Relaxed structures: Cmce Bi2TeO6(010) on P42/nmc HfO2(100)

2 cells of Bi2TeO6(010) on 3 of HfO2(100), with [100] along [001]; the film is strained by −0.5% and −3.9% in the plane and +2.2% along its normal. The learned potential PET-MAD placed the film on the substrate, for up to three pairs of terminations. DFT then relaxed up to 6 Å on each side of the interface, with the rest of the substrate held and the rest of the film rigid, and the same atoms of each slab alone.

The interface (24 Bi, 33 Hf, 138 O and 12 Te atoms), relaxed in r2SCAN+rVV10:
207
Lattice="0 5.1523 0 -10.6927 0 0 0 0 60.48" pbc="T T F"
O -8.911 0.911 7.776
O -5.347 0.911 7.776
O -1.782 0.911 7.776
O -8.912 3.343 7.842
O -5.348 3.343 7.842
O -1.783 3.343 7.842
Hf -7.129 2.046 8.116
Hf -3.565 2.046 8.116
Hf -0.001 2.046 8.116
Hf -8.91 4.676 9.381
Hf -5.346 4.676 9.381
Hf -1.782 4.676 9.381
O -10.692 0.693 9.628
O -7.127 0.693 9.628
O -3.563 0.693 9.628
O -7.129 3.313 9.675
O -3.565 3.313 9.675
O -0.001 3.313 9.675
O -8.912 4.135 11.441
O -5.348 4.135 11.441
O -1.784 4.135 11.441
O -8.91 1.568 11.597
O -5.346 1.568 11.597
O -1.782 1.568 11.597
Hf -10.691 2.522 11.607
Hf -7.126 2.522 11.607
Hf -3.562 2.522 11.607
Hf -8.911 0 13.281
Hf -5.346 0 13.281
Hf -1.782 0 13.281
O -7.128 1.038 13.281
O -3.564 1.038 13.281
O 0 1.038 13.281
O -7.128 3.615 13.281
O -3.564 3.615 13.281
O 0 3.615 13.281
O -8.911 1.538 15.063
O -5.346 1.538 15.063
O -1.782 1.538 15.063
Hf -7.128 2.576 15.063
Hf -3.564 2.576 15.063
Hf 0 2.576 15.063
O -8.911 4.114 15.063
O -5.346 4.114 15.063
O -1.782 4.114 15.063
Hf -8.911 0 16.845
Hf -5.346 0 16.845
Hf -1.782 0 16.845
O -7.128 1.038 16.845
O -3.564 1.038 16.845
O 0 1.038 16.845
O -7.128 3.615 16.845
O -3.564 3.615 16.845
O 0 3.615 16.845
O -8.911 1.538 18.627
O -5.346 1.538 18.627
O -1.782 1.538 18.627
Hf -7.128 2.576 18.627
Hf -3.564 2.576 18.627
Hf 0 2.576 18.627
O -8.911 4.114 18.627
O -5.346 4.114 18.627
O -1.782 4.114 18.627
Hf -8.911 0 20.409
Hf -5.346 0 20.409
Hf -1.782 0 20.409
O -7.128 1.038 20.409
O -3.564 1.038 20.409
O 0 1.038 20.409
O -7.128 3.615 20.409
O -3.564 3.615 20.409
O 0 3.615 20.409
O -1.79 1.461 22.134
O -5.287 1.59 22.238
Hf -3.551 2.563 22.173
Hf -0.074 2.585 22.175
O -1.818 4.036 22.165
O -8.689 4.25 22.202
O -5.483 4.189 22.23
Hf -7.132 2.721 22.315
O -9.001 1.633 22.355
O -10.569 3.893 23.747
O -7.037 1.162 23.904
O -3.68 3.726 23.872
Hf -1.797 5.011 23.933
Hf -8.911 0.175 24.036
Hf -5.308 0.078 24.059
O -3.407 1.146 24.155
O -0.311 1.252 24.242
O -7.163 3.805 24.197
O -8.843 1.813 25.388
O -1.758 3.7 25.493
Hf -10.581 2.801 25.646
O -5.328 1.538 25.807
Hf -3.581 2.699 25.753
Hf -7.06 2.567 25.864
O -5.14 4.131 25.896
O -9.361 4.449 25.912
O -2.864 1.133 26.992
O -7.387 1.148 27.516
O -0.128 2.368 27.518
O -7.377 3.646 27.564
Bi -4.549 0.093 27.749
O -3.383 3.488 27.678
Bi -8.977 5.046 27.987
Bi -1.894 2.395 28.856
Bi -6.921 2.401 29.318
O -1.934 4.608 29.837
O -3.993 1.843 29.867
O -8.99 1.986 29.868
O -7.323 4.654 29.917
O -10.534 3.694 31.219
O -5.262 3.696 31.245
O -0.491 1.141 31.281
O -5.94 1.168 31.478
Te -9.557 2.108 31.693
Te -4.207 2.09 31.699
Te -6.892 4.691 31.748
Te -1.509 4.668 31.663
O -2.532 3.038 31.98
O -7.882 3.059 32.047
O -8.53 0.518 32.178
O -3.145 0.511 32.156
O -9.933 2.232 33.531
O -4.587 2.232 33.531
O -6.468 4.661 33.546
O -1.122 4.661 33.546
Bi -6.828 2.08 34.583
Bi -1.482 2.08 34.583
Bi -9.594 4.661 34.608
Bi -4.248 4.661 34.608
O -5.554 0.792 35.882
O -0.208 0.792 35.882
O -5.567 3.377 35.89
O -0.221 3.377 35.89
O -8.206 0.826 35.963
O -2.86 0.826 35.963
O -8.196 3.354 35.954
O -2.849 3.354 35.954
Bi -9.509 2.095 37.241
Bi -4.163 2.095 37.241
Bi -6.944 4.669 37.247
Bi -1.598 4.669 37.247
O -7.261 2.076 38.299
O -1.915 2.076 38.299
O -9.212 4.529 38.277
O -3.866 4.529 38.277
O -10.621 1.09 39.685
O -5.275 1.09 39.685
O -5.831 3.674 39.756
O -0.484 3.674 39.756
Te -6.877 2.102 40.135
Te -1.531 2.102 40.135
Te -9.56 4.674 40.12
Te -4.213 4.674 40.12
O -7.933 0.528 40.469
O -2.587 0.528 40.469
O -8.501 3.108 40.561
O -3.154 3.108 40.561
O -6.468 2.085 41.972
O -1.122 2.085 41.972
O -9.933 4.808 41.957
O -4.587 4.808 41.957
Bi -9.594 2.085 43.034
Bi -4.248 2.085 43.034
Bi -6.828 4.656 43.01
Bi -1.482 4.656 43.01
O -5.567 0.801 44.317
O -0.221 0.801 44.317
O -5.554 3.368 44.308
O -0.208 3.368 44.308
O -8.196 0.777 44.38
O -2.849 0.777 44.38
O -8.206 3.402 44.389
O -2.86 3.402 44.389
Bi -6.944 2.093 45.673
Bi -1.598 2.093 45.673
Bi -9.509 4.672 45.667
Bi -4.163 4.672 45.667
O -9.212 1.953 46.703
O -3.866 1.953 46.703
O -7.261 4.652 46.725
O -1.915 4.652 46.725
O -5.885 1.133 48.138
O -0.538 1.133 48.138
O -10.576 3.695 48.089
O -5.23 3.695 48.089
Te -9.577 2.085 48.559
Te -4.231 2.085 48.559
Te -6.877 4.672 48.57
Te -1.531 4.672 48.57
O -7.909 3.065 49.025
O -2.562 3.065 49.025
O -8.543 0.494 49.078
O -3.197 0.494 49.078
O -10.134 2.23 50.368
O -4.788 2.23 50.368
O -6.309 4.772 50.376
O -0.963 4.772 50.376
Bi -6.604 1.857 51.676
Bi -1.258 1.857 51.676
Bi -9.826 4.424 51.689
Bi -4.479 4.424 51.689
O -10.436 0.947 52.707
O -5.089 0.947 52.707
O -6.003 3.522 52.717
O -0.657 3.522 52.717

The strained slab of Cmce Bi2TeO6(010) alone (24 Bi, 72 O and 12 Te atoms), relaxed in r2SCAN+rVV10:
108
Lattice="0 5.1523 0 -10.6927 0 0 0 0 38.4" pbc="T T F"
O -7.719 0.725 6.652
O -2.372 0.724 6.653
O -8.676 3.297 6.659
O -3.33 3.297 6.66
Bi -9.279 5.006 7.633
Bi -3.933 5.006 7.633
Bi -7.127 2.423 7.653
Bi -1.78 2.423 7.654
O -8.932 1.966 8.986
O -3.586 1.966 8.986
O -7.476 4.572 8.991
O -2.129 4.572 8.991
O -10.574 3.691 10.24
O -5.228 3.692 10.239
O -5.827 1.118 10.306
O -0.481 1.118 10.306
Te -9.52 2.124 10.771
Te -4.174 2.125 10.771
Te -6.876 4.686 10.775
Te -1.529 4.686 10.775
O -7.892 3.101 11.218
O -2.545 3.101 11.218
O -8.494 0.542 11.272
O -3.147 0.543 11.272
O -9.929 2.264 12.596
O -4.583 2.264 12.596
O -6.464 4.693 12.611
O -1.118 4.693 12.611
Bi -6.824 2.112 13.649
Bi -1.477 2.112 13.649
Bi -9.59 4.694 13.673
Bi -4.243 4.694 13.673
O -5.55 0.825 14.947
O -0.204 0.825 14.947
O -8.202 0.859 15.028
O -2.855 0.859 15.028
O -8.191 3.386 15.019
O -5.563 3.41 14.956
O -2.845 3.386 15.019
O -0.217 3.41 14.956
Bi -9.505 2.128 16.306
Bi -4.158 2.128 16.306
Bi -6.94 4.701 16.312
Bi -1.594 4.701 16.312
O -9.208 4.561 17.342
O -3.861 4.561 17.342
O -7.257 2.108 17.364
O -1.91 2.108 17.364
O -10.617 1.122 18.75
O -5.27 1.122 18.75
O -5.826 3.706 18.822
O -0.48 3.706 18.822
Te -6.873 2.134 19.2
Te -1.527 2.134 19.2
Te -9.555 4.706 19.185
Te -4.209 4.706 19.185
O -7.929 0.56 19.535
O -2.583 0.56 19.535
O -8.496 3.14 19.626
O -3.15 3.14 19.626
O -6.464 2.117 21.038
O -1.118 2.117 21.038
O -9.929 4.84 21.023
O -4.583 4.84 21.023
Bi -9.59 2.118 22.1
Bi -4.243 2.118 22.1
Bi -6.824 4.688 22.075
Bi -1.477 4.688 22.075
O -8.191 0.81 23.445
O -5.563 0.834 23.382
O -2.845 0.81 23.445
O -0.217 0.834 23.382
O -5.55 3.401 23.373
O -0.204 3.401 23.373
O -8.202 3.435 23.455
O -2.855 3.435 23.455
Bi -6.94 2.125 24.738
Bi -1.594 2.125 24.738
Bi -9.505 4.704 24.733
Bi -4.158 4.704 24.733
O -9.208 1.985 25.768
O -3.861 1.985 25.768
O -7.257 4.685 25.791
O -1.91 4.685 25.791
O -5.88 1.165 27.203
O -0.534 1.165 27.203
O -10.572 3.728 27.155
O -5.226 3.728 27.155
Te -9.573 2.117 27.624
Te -4.227 2.117 27.624
Te -6.873 4.704 27.635
Te -1.526 4.704 27.635
O -8.539 0.526 28.143
O -3.193 0.526 28.143
O -7.904 3.097 28.09
O -2.558 3.097 28.09
O -10.13 2.262 29.434
O -4.783 2.262 29.434
O -6.305 4.804 29.441
O -0.959 4.804 29.441
Bi -6.6 1.889 30.741
Bi -1.254 1.889 30.741
Bi -9.821 4.456 30.754
Bi -4.475 4.456 30.754
O -10.431 0.979 31.772
O -5.085 0.979 31.772
O -5.999 3.554 31.782
O -0.653 3.554 31.782
